Relaxed structures from a DFT study of interstitial O at the Σ3 (111)[1-10] symmetric tilt grain boundary in bcc Mo; one O atom per 0.17 nm² of boundary, pulled along its normal at 0 K with the lateral lattice held, 30-site bicrystal 4.5 Å across at its narrowest with boundaries 14 Å apart

They can include metastable forms, forms that only their symmetry keeps from distorting, and reference structures, such as a clean host or a free molecule. Many lattices were held, and may come from another functional. Learned potentials proposed many of the starting structures, and made any amorphous part.

A periodic cell (30 Mo and 2 O atoms), relaxed in r2SCAN with the lattice held, which leaves a compressive stress of 5.8 GPa along z:
32
Lattice="4.4621 0 0 2.2311 3.8643 0 0 0 27.8502" pbc="T T T"
Mo 3.279 1.895 0.013
O 6.388 3.693 0.013
Mo 1.141 0.661 1.296
Mo 5.541 3.202 1.984
Mo 3.366 1.946 2.926
Mo 1.107 0.642 3.841
Mo 5.577 3.222 4.714
Mo 3.341 1.931 5.623
Mo 1.122 0.651 6.526
Mo 5.568 3.218 7.425
Mo 3.35 1.937 8.328
Mo 1.114 0.646 9.237
Mo 5.583 3.226 10.11
Mo 3.323 1.922 11.025
Mo 1.149 0.666 11.967
Mo 5.549 3.207 12.655
O 0.301 0.176 13.938
Mo 3.41 1.973 13.938
Mo 5.548 3.207 15.221
Mo 1.149 0.666 15.909
Mo 3.323 1.922 16.851
Mo 5.582 3.226 17.766
Mo 1.113 0.645 18.639
Mo 3.349 1.936 19.548
Mo 5.567 3.217 20.451
Mo 1.121 0.65 21.35
Mo 3.34 1.931 22.253
Mo 5.576 3.222 23.162
Mo 1.107 0.642 24.035
Mo 3.366 1.946 24.95
Mo 5.54 3.201 25.892
Mo 1.141 0.661 26.58

A periodic cell (30 Mo and 2 O atoms), relaxed in r2SCAN with the lattice held, which leaves a tensile stress of 5.9 GPa along z:
32
Lattice="4.4621 0 0 2.2311 3.8643 0 0 0 28.6857" pbc="T T T"
Mo 3.264 1.885 0.013
O 6.408 3.696 0.013
Mo 1.139 0.657 1.331
Mo 5.546 3.201 2.058
Mo 3.367 1.943 3.033
Mo 1.108 0.639 3.946
Mo 5.58 3.221 4.862
Mo 3.341 1.928 5.789
Mo 1.123 0.648 6.722
Mo 5.569 3.215 7.645
Mo 3.351 1.934 8.579
Mo 1.112 0.641 9.505
Mo 5.583 3.223 10.422
Mo 3.325 1.919 11.335
Mo 1.145 0.661 12.31
Mo 5.551 3.205 13.037
O 0.284 0.163 14.355
Mo 3.425 1.977 14.356
Mo 5.551 3.204 15.673
Mo 1.144 0.66 16.401
Mo 3.323 1.918 17.376
Mo 5.581 3.222 18.289
Mo 1.11 0.641 19.205
Mo 3.349 1.933 20.132
Mo 5.567 3.214 21.065
Mo 1.121 0.647 21.988
Mo 3.339 1.928 22.922
Mo 5.578 3.22 23.848
Mo 1.107 0.639 24.765
Mo 3.365 1.943 25.678
Mo 5.545 3.201 26.653
Mo 1.139 0.657 27.38

A periodic cell (30 Mo and 2 O atoms), relaxed in r2SCAN with the lattice held, which leaves a tensile stress of 14.8 GPa along z:
32
Lattice="4.4621 0 0 2.2311 3.8643 0 0 0 29.5212" pbc="T T T"
Mo 3.249 1.882 0.011
O 6.437 3.723 0.011
Mo 1.14 0.664 1.366
Mo 5.55 3.21 2.141
Mo 3.368 1.95 3.136
Mo 1.11 0.647 4.059
Mo 5.583 3.23 5.008
Mo 3.342 1.936 5.957
Mo 1.123 0.655 6.918
Mo 5.572 3.223 7.863
Mo 3.353 1.942 8.824
Mo 1.112 0.648 9.773
Mo 5.585 3.231 10.722
Mo 3.327 1.928 11.646
Mo 1.145 0.668 12.639
Mo 5.554 3.213 13.416
O 0.255 0.155 14.775
Mo 3.443 1.995 14.771
Mo 5.551 3.212 16.127
Mo 1.142 0.666 16.901
Mo 3.324 1.926 17.897
Mo 5.582 3.229 18.82
Mo 1.108 0.647 19.769
Mo 3.35 1.94 20.718
Mo 5.569 3.222 21.679
Mo 1.12 0.653 22.624
Mo 3.34 1.935 23.585
Mo 5.581 3.228 24.534
Mo 1.108 0.646 25.483
Mo 3.366 1.949 26.406
Mo 5.548 3.21 27.401
Mo 1.139 0.664 28.177

A periodic cell (30 Mo and 2 O atoms), relaxed in r2SCAN with the lattice held, which leaves a tensile stress of 18.7 GPa along z:
32
Lattice="4.4621 0 0 2.2311 3.8643 0 0 0 30.3567" pbc="T T T"
Mo 3.13 1.813 0.227
Mo 1.087 0.634 1.374
Mo 5.443 3.15 2.343
Mo 3.271 1.896 3.274
Mo 1.002 0.585 4.242
Mo 5.487 3.175 5.183
Mo 3.239 1.877 6.154
Mo 1.015 0.593 7.11
Mo 5.468 3.164 8.079
Mo 3.245 1.88 9.038
Mo 1.015 0.593 10.015
Mo 5.474 3.168 10.982
Mo 3.222 1.867 11.924
Mo 1.034 0.605 12.935
Mo 5.476 3.168 13.671
O 0.166 0.102 14.998
Mo 3.568 2.067 15.407
Mo 5.609 3.246 16.552
Mo 1.253 0.731 17.523
Mo 3.425 1.985 18.454
Mo 5.695 3.296 19.421
Mo 1.21 0.706 20.363
Mo 3.457 2.003 21.335
Mo 5.682 3.287 22.291
Mo 1.228 0.716 23.26
Mo 3.452 2 24.219
Mo 5.681 3.287 25.196
Mo 1.222 0.712 26.162
Mo 3.474 2.012 27.104
Mo 5.661 3.275 28.116
Mo 1.22 0.711 28.852
O 6.53 3.776 30.178

A periodic cell (30 Mo and 2 O atoms), relaxed in r2SCAN with the lattice held, which leaves a tensile stress of 13.5 GPa along z:
32
Lattice="4.4621 0 0 2.2311 3.8643 0 0 0 31.1922" pbc="T T T"
O 0.66 0.384 0.212
Mo 3.913 2.262 0.663
Mo 1.942 1.123 1.657
Mo 6.277 3.626 2.597
Mo 4.12 2.381 3.476
Mo 1.84 1.065 4.444
Mo 6.329 3.657 5.353
Mo 4.084 2.36 6.334
Mo 1.86 1.076 7.268
Mo 6.312 3.647 8.246
Mo 4.088 2.363 9.162
Mo 1.848 1.07 10.115
Mo 6.32 3.651 11.031
Mo 4.096 2.367 12.006
Mo 1.859 1.076 12.902
Mo 6.257 3.616 13.794
O 6.041 3.491 15.807
Mo 2.789 1.613 16.26
Mo 4.762 2.752 17.254
Mo 0.426 0.249 18.195
Mo 2.583 1.494 19.073
Mo 4.862 2.81 20.041
Mo 0.374 0.219 20.95
Mo 2.619 1.515 21.931
Mo 4.844 2.799 22.865
Mo 0.391 0.228 23.842
Mo 2.615 1.513 24.758
Mo 4.855 2.806 25.711
Mo 0.383 0.224 26.628
Mo 2.607 1.508 27.603
Mo 4.844 2.799 28.498
Mo 0.445 0.26 29.389

A periodic cell (30 Mo and 2 O atoms), relaxed in r2SCAN with the lattice held, which leaves a tensile stress of 20.5 GPa along z:
32
Lattice="4.4621 0 0 2.2311 3.8643 0 0 0 30.7744" pbc="T T T"
Mo 3.08 1.789 0.287
Mo 1.083 0.635 1.391
Mo 5.421 3.14 2.412
Mo 3.257 1.89 3.334
Mo 0.978 0.575 4.321
Mo 5.472 3.169 5.264
Mo 3.219 1.869 6.248
Mo 0.997 0.586 7.206
Mo 5.448 3.156 8.185
Mo 3.225 1.873 9.144
Mo 0.996 0.586 10.13
Mo 5.454 3.16 11.106
Mo 3.202 1.86 12.056
Mo 1.016 0.597 13.054
Mo 5.468 3.168 13.813
O 0.134 0.089 15.194
Mo 3.624 2.098 15.675
Mo 5.621 3.251 16.779
Mo 1.283 0.746 17.8
Mo 3.448 1.995 18.721
Mo 5.725 3.311 19.708
Mo 1.233 0.716 20.651
Mo 3.485 2.017 21.635
Mo 5.708 3.3 22.593
Mo 1.255 0.729 23.572
Mo 3.479 2.013 24.531
Mo 5.708 3.3 25.518
Mo 1.25 0.726 26.493
Mo 3.502 2.027 27.444
Mo 5.688 3.289 28.442
Mo 1.236 0.719 29.2
O 6.569 3.799 30.581

A periodic cell (30 Mo and 2 O atoms), relaxed in r2SCAN with the lattice held, which leaves a tensile stress of 21.4 GPa along z:
32
Lattice="4.4621 0 0 2.2311 3.8643 0 0 0 30.9833" pbc="T T T"
Mo 3.064 1.774 0.314
Mo 1.09 0.634 1.408
Mo 5.42 3.134 2.446
Mo 3.259 1.886 3.365
Mo 0.978 0.569 4.36
Mo 5.474 3.165 5.304
Mo 3.218 1.863 6.294
Mo 0.998 0.58 7.253
Mo 5.449 3.15 8.236
Mo 3.226 1.867 9.198
Mo 0.995 0.579 10.188
Mo 5.454 3.153 11.166
Mo 3.201 1.851 12.122
Mo 1.018 0.591 13.105
Mo 5.472 3.163 13.885
O 0.111 0.067 15.313
Mo 3.634 2.102 15.805
Mo 5.609 3.242 16.898
Mo 1.278 0.742 17.937
Mo 3.439 1.989 18.856
Mo 5.72 3.306 19.851
Mo 1.224 0.71 20.794
Mo 3.479 2.013 21.784
Mo 5.7 3.295 22.743
Mo 1.249 0.725 23.727
Mo 3.471 2.008 24.688
Mo 5.702 3.296 25.679
Mo 1.242 0.722 26.656
Mo 3.496 2.023 27.613
Mo 5.678 3.283 28.594
Mo 1.225 0.712 29.376
O 6.588 3.809 30.807

A periodic cell (30 Mo and 2 O atoms), relaxed in PBEsol with the lattice held, which leaves a compressive stress of 6.0 GPa along z:
32
Lattice="4.4291 0 0 2.2146 3.8357 0 0 0 27.6444" pbc="T T T"
Mo 3.255 1.878 0.004
O 6.336 3.656 0.004
Mo 1.133 0.652 1.28
Mo 5.503 3.175 1.956
Mo 3.34 1.926 2.894
Mo 1.101 0.633 3.808
Mo 5.533 3.192 4.67
Mo 3.318 1.913 5.575
Mo 1.112 0.64 6.468
Mo 5.528 3.189 7.362
Mo 3.323 1.916 8.255
Mo 1.107 0.637 9.16
Mo 5.539 3.196 10.022
Mo 3.3 1.903 10.937
Mo 1.137 0.654 11.874
Mo 5.507 3.177 12.55
O 0.305 0.172 13.826
Mo 3.383 1.953 13.826
Mo 5.506 3.178 15.102
Mo 1.136 0.655 15.778
Mo 3.299 1.904 16.716
Mo 5.538 3.197 17.631
Mo 1.106 0.638 18.493
Mo 3.322 1.917 19.397
Mo 5.527 3.19 20.29
Mo 1.111 0.641 21.184
Mo 3.317 1.914 22.078
Mo 5.532 3.193 22.982
Mo 1.1 0.634 23.844
Mo 3.34 1.927 24.759
Mo 5.503 3.176 25.696
Mo 1.133 0.653 26.372

A periodic cell (30 Mo and 2 O atoms), relaxed in PBEsol with the lattice held, which leaves a tensile stress of 6.0 GPa along z:
32
Lattice="4.4291 0 0 2.2146 3.8357 0 0 0 28.4737" pbc="T T T"
Mo 3.233 1.871 0.005
O 6.345 3.667 0.004
Mo 1.123 0.653 1.315
Mo 5.501 3.18 2.031
Mo 3.333 1.929 2.999
Mo 1.094 0.636 3.914
Mo 5.528 3.196 4.817
Mo 3.31 1.916 5.741
Mo 1.105 0.642 6.663
Mo 5.521 3.192 7.583
Mo 3.316 1.919 8.504
Mo 1.098 0.638 9.428
Mo 5.532 3.198 10.331
Mo 3.293 1.905 11.247
Mo 1.125 0.653 12.215
Mo 5.502 3.181 12.931
O 0.281 0.166 14.241
Mo 3.393 1.962 14.242
Mo 5.502 3.18 15.552
Mo 1.125 0.653 16.268
Mo 3.293 1.905 17.236
Mo 5.532 3.197 18.151
Mo 1.098 0.637 19.054
Mo 3.316 1.918 19.978
Mo 5.521 3.191 20.9
Mo 1.105 0.641 21.82
Mo 3.31 1.915 22.741
Mo 5.528 3.195 23.665
Mo 1.094 0.636 24.568
Mo 3.332 1.928 25.483
Mo 5.501 3.18 26.451
Mo 1.123 0.653 27.167

A periodic cell (30 Mo and 2 O atoms), relaxed in PBEsol with the lattice held, which leaves a tensile stress of 15.1 GPa along z:
32
Lattice="4.4291 0 0 2.2146 3.8357 0 0 0 29.303" pbc="T T T"
Mo 3.211 1.857 0.007
O 6.37 3.684 0.009
Mo 1.119 0.65 1.355
Mo 5.501 3.18 2.122
Mo 3.329 1.926 3.106
Mo 1.092 0.634 4.032
Mo 5.527 3.195 4.967
Mo 3.308 1.914 5.913
Mo 1.102 0.64 6.863
Mo 5.52 3.191 7.804
Mo 3.314 1.917 8.754
Mo 1.094 0.635 9.699
Mo 5.53 3.196 10.634
Mo 3.292 1.905 11.56
Mo 1.12 0.651 12.545
Mo 5.502 3.18 13.311
O 0.251 0.147 14.657
Mo 3.41 1.973 14.66
Mo 5.503 3.181 16.006
Mo 1.122 0.651 16.774
Mo 3.293 1.905 17.757
Mo 5.531 3.197 18.684
Mo 1.095 0.635 19.618
Mo 3.314 1.917 20.564
Mo 5.52 3.191 21.514
Mo 1.102 0.639 22.455
Mo 3.307 1.913 23.405
Mo 5.527 3.195 24.351
Mo 1.091 0.634 25.285
Mo 3.328 1.925 26.212
Mo 5.5 3.18 27.194
Mo 1.118 0.65 27.963

A periodic cell (30 Mo and 2 O atoms), relaxed in PBEsol with the lattice held, which leaves a tensile stress of 21.7 GPa along z:
32
Lattice="4.4291 0 0 2.2146 3.8357 0 0 0 30.1324" pbc="T T T"
Mo 3.186 1.841 -0.001
Mo 1.116 0.646 1.395
Mo 5.497 3.176 2.228
Mo 3.322 1.92 3.211
Mo 1.088 0.631 4.157
Mo 5.525 3.192 5.112
Mo 3.307 1.911 6.081
Mo 1.098 0.636 7.053
Mo 5.522 3.19 8.014
Mo 3.314 1.915 8.986
Mo 1.095 0.634 9.955
Mo 5.532 3.196 10.91
Mo 3.298 1.906 11.856
Mo 1.123 0.65 12.839
Mo 5.504 3.179 13.673
O 0.198 0.119 15.077
Mo 3.434 1.983 15.068
Mo 5.498 3.175 16.463
Mo 1.117 0.645 17.291
Mo 3.292 1.901 18.279
Mo 5.528 3.191 19.224
Mo 1.092 0.63 20.18
Mo 3.311 1.911 21.148
Mo 5.521 3.187 22.121
Mo 1.098 0.633 23.081
Mo 3.308 1.909 24.054
Mo 5.527 3.19 25.021
Mo 1.091 0.63 25.977
Mo 3.326 1.92 26.922
Mo 5.501 3.176 27.909
Mo 1.121 0.647 28.738
O 6.42 3.707 30.127

A periodic cell (30 Mo and 2 O atoms), relaxed in PBEsol with the lattice held, which leaves a tensile stress of 24.5 GPa along z:
32
Lattice="4.4291 0 0 2.2146 3.8357 0 0 0 30.9617" pbc="T T T"
O 6.514 3.761 0.177
Mo 1.203 0.695 1.568
Mo 5.627 3.249 2.378
Mo 3.45 1.991 3.36
Mo 1.219 0.704 4.32
Mo 5.646 3.259 5.299
Mo 3.435 1.983 6.286
Mo 1.225 0.707 7.257
Mo 5.648 3.26 8.24
Mo 3.44 1.985 9.203
Mo 1.209 0.697 10.19
Mo 5.661 3.268 11.138
Mo 3.409 1.968 12.128
Mo 1.246 0.719 13.057
Mo 5.577 3.219 14.076
Mo 3.555 2.051 15.221
O 0.123 0.071 15.674
Mo 5.417 3.128 17.038
Mo 0.995 0.575 17.836
Mo 3.174 1.834 18.831
Mo 5.405 3.121 19.787
Mo 0.979 0.567 20.768
Mo 3.191 1.843 21.753
Mo 5.401 3.12 22.725
Mo 0.979 0.567 23.706
Mo 3.187 1.842 24.67
Mo 5.42 3.131 25.658
Mo 0.967 0.56 26.606
Mo 3.221 1.862 27.598
Mo 5.383 3.11 28.526
Mo 1.057 0.612 29.549
Mo 3.065 1.772 30.685

A periodic cell (30 Mo and 2 O atoms), relaxed in RPBE with the lattice held, which leaves a compressive stress of 5.8 GPa along z:
32
Lattice="4.4933 0 0 2.2466 3.8913 0 0 0 28.0449" pbc="T T T"
Mo 3.301 1.903 0.009
O 6.436 3.712 0.009
Mo 1.15 0.661 1.306
Mo 5.578 3.217 2.003
Mo 3.389 1.953 2.946
Mo 1.114 0.64 3.87
Mo 5.613 3.237 4.745
Mo 3.363 1.938 5.661
Mo 1.127 0.647 6.568
Mo 5.605 3.233 7.473
Mo 3.37 1.942 8.381
Mo 1.119 0.643 9.297
Mo 5.618 3.24 10.171
Mo 3.344 1.927 11.095
Mo 1.154 0.663 12.038
Mo 5.582 3.22 12.735
O 0.297 0.168 14.032
Mo 3.431 1.978 14.032
Mo 5.582 3.22 15.329
Mo 1.154 0.664 16.026
Mo 3.343 1.928 16.968
Mo 5.618 3.241 17.892
Mo 1.119 0.644 18.767
Mo 3.37 1.943 19.683
Mo 5.605 3.233 20.59
Mo 1.127 0.648 21.495
Mo 3.363 1.939 22.403
Mo 5.613 3.238 23.319
Mo 1.114 0.64 24.193
Mo 3.388 1.953 25.117
Mo 5.578 3.218 26.06
Mo 1.15 0.661 26.757

A periodic cell (30 Mo and 2 O atoms), relaxed in RPBE with the lattice held, which leaves a tensile stress of 4.8 GPa along z:
32
Lattice="4.4933 0 0 2.2466 3.8913 0 0 0 28.8862" pbc="T T T"
Mo 3.285 1.89 0.01
O 6.456 3.726 0.01
Mo 1.148 0.658 1.344
Mo 5.581 3.218 2.085
Mo 3.387 1.951 3.056
Mo 1.114 0.638 3.98
Mo 5.615 3.237 4.894
Mo 3.362 1.936 5.829
Mo 1.126 0.646 6.765
Mo 5.605 3.231 7.697
Mo 3.369 1.941 8.632
Mo 1.116 0.64 9.568
Mo 5.617 3.239 10.482
Mo 3.343 1.926 11.406
Mo 1.149 0.659 12.376
Mo 5.583 3.219 13.117
O 0.271 0.157 14.454
Mo 3.447 1.983 14.455
Mo 5.581 3.218 15.786
Mo 1.148 0.658 16.529
Mo 3.342 1.925 17.499
Mo 5.616 3.238 18.423
Mo 1.114 0.639 19.337
Mo 3.368 1.94 20.273
Mo 5.603 3.23 21.208
Mo 1.125 0.645 22.14
Mo 3.36 1.936 23.075
Mo 5.613 3.237 24.011
Mo 1.112 0.638 24.925
Mo 3.386 1.951 25.849
Mo 5.58 3.218 26.819
Mo 1.147 0.658 27.561

A periodic cell (30 Mo and 2 O atoms), relaxed in RPBE with the lattice held, which leaves a tensile stress of 12.8 GPa along z:
32
Lattice="4.4933 0 0 2.2466 3.8913 0 0 0 29.7276" pbc="T T T"
Mo 3.268 1.875 0.007
O 6.497 3.744 0.007
Mo 1.152 0.654 1.381
Mo 5.587 3.214 2.179
Mo 3.39 1.946 3.161
Mo 1.117 0.633 4.097
Mo 5.621 3.233 5.04
Mo 3.366 1.931 5.999
Mo 1.13 0.64 6.96
Mo 5.611 3.227 7.915
Mo 3.375 1.936 8.875
Mo 1.12 0.634 9.835
Mo 5.624 3.234 10.777
Mo 3.351 1.922 11.714
Mo 1.155 0.654 12.694
Mo 5.588 3.214 13.494
O 0.239 0.129 14.874
Mo 3.47 1.991 14.867
Mo 5.585 3.214 16.246
Mo 1.15 0.654 17.041
Mo 3.347 1.922 18.025
Mo 5.62 3.235 18.961
Mo 1.117 0.635 19.904
Mo 3.371 1.937 20.863
Mo 5.608 3.228 21.824
Mo 1.126 0.641 22.778
Mo 3.363 1.933 23.739
Mo 5.617 3.234 24.698
Mo 1.114 0.634 25.642
Mo 3.387 1.947 26.578
Mo 5.584 3.215 27.56
Mo 1.15 0.654 28.357

A periodic cell (30 Mo and 2 O atoms), relaxed in RPBE with the lattice held, which leaves a tensile stress of 16.8 GPa along z:
32
Lattice="4.4933 0 0 2.2466 3.8913 0 0 0 30.5689" pbc="T T T"
Mo 3.16 1.812 0.217
Mo 1.097 0.621 1.394
Mo 5.487 3.155 2.369
Mo 3.296 1.89 3.302
Mo 1.013 0.571 4.277
Mo 5.528 3.178 5.22
Mo 3.265 1.872 6.199
Mo 1.026 0.579 7.16
Mo 5.511 3.168 8.136
Mo 3.271 1.876 9.101
Mo 1.026 0.58 10.085
Mo 5.518 3.173 11.05
Mo 3.25 1.864 12.004
Mo 1.048 0.592 13.002
Mo 5.514 3.173 13.771
O 0.158 0.085 15.111
Mo 3.572 2.056 15.501
Mo 5.64 3.25 16.678
Mo 1.249 0.717 17.652
Mo 3.441 1.981 18.584
Mo 5.722 3.299 19.559
Mo 1.209 0.693 20.502
Mo 3.47 1.998 21.48
Mo 5.71 3.291 22.441
Mo 1.224 0.701 23.417
Mo 3.465 1.994 24.382
Mo 5.709 3.289 25.366
Mo 1.218 0.696 26.331
Mo 3.485 2.005 27.285
Mo 5.688 3.277 28.281
Mo 1.221 0.697 29.053
O 6.578 3.786 30.398

A periodic cell (30 Mo and 2 O atoms), relaxed in RPBE with the lattice held, which leaves a tensile stress of 17.5 GPa along z:
32
Lattice="4.4933 0 0 2.2466 3.8913 0 0 0 30.7792" pbc="T T T"
Mo 3.128 1.795 0.266
Mo 1.094 0.62 1.407
Mo 5.473 3.149 2.41
Mo 3.288 1.887 3.336
Mo 0.999 0.565 4.322
Mo 5.518 3.174 5.264
Mo 3.253 1.866 6.25
Mo 1.015 0.574 7.209
Mo 5.499 3.163 8.191
Mo 3.259 1.87 9.155
Mo 1.016 0.575 10.144
Mo 5.505 3.166 11.113
Mo 3.24 1.859 12.072
Mo 1.036 0.586 13.058
Mo 5.51 3.17 13.839
O 0.138 0.068 15.221
Mo 3.605 2.067 15.655
Mo 5.639 3.243 16.798
Mo 1.259 0.716 17.799
Mo 3.445 1.978 18.726
Mo 5.733 3.299 19.712
Mo 1.214 0.69 20.654
Mo 3.479 1.998 21.639
Mo 5.717 3.29 22.599
Mo 1.233 0.701 23.58
Mo 3.473 1.995 24.544
Mo 5.716 3.29 25.533
Mo 1.227 0.697 26.503
Mo 3.493 2.006 27.462
Mo 5.697 3.278 28.449
Mo 1.222 0.695 29.228
O 6.594 3.796 30.609
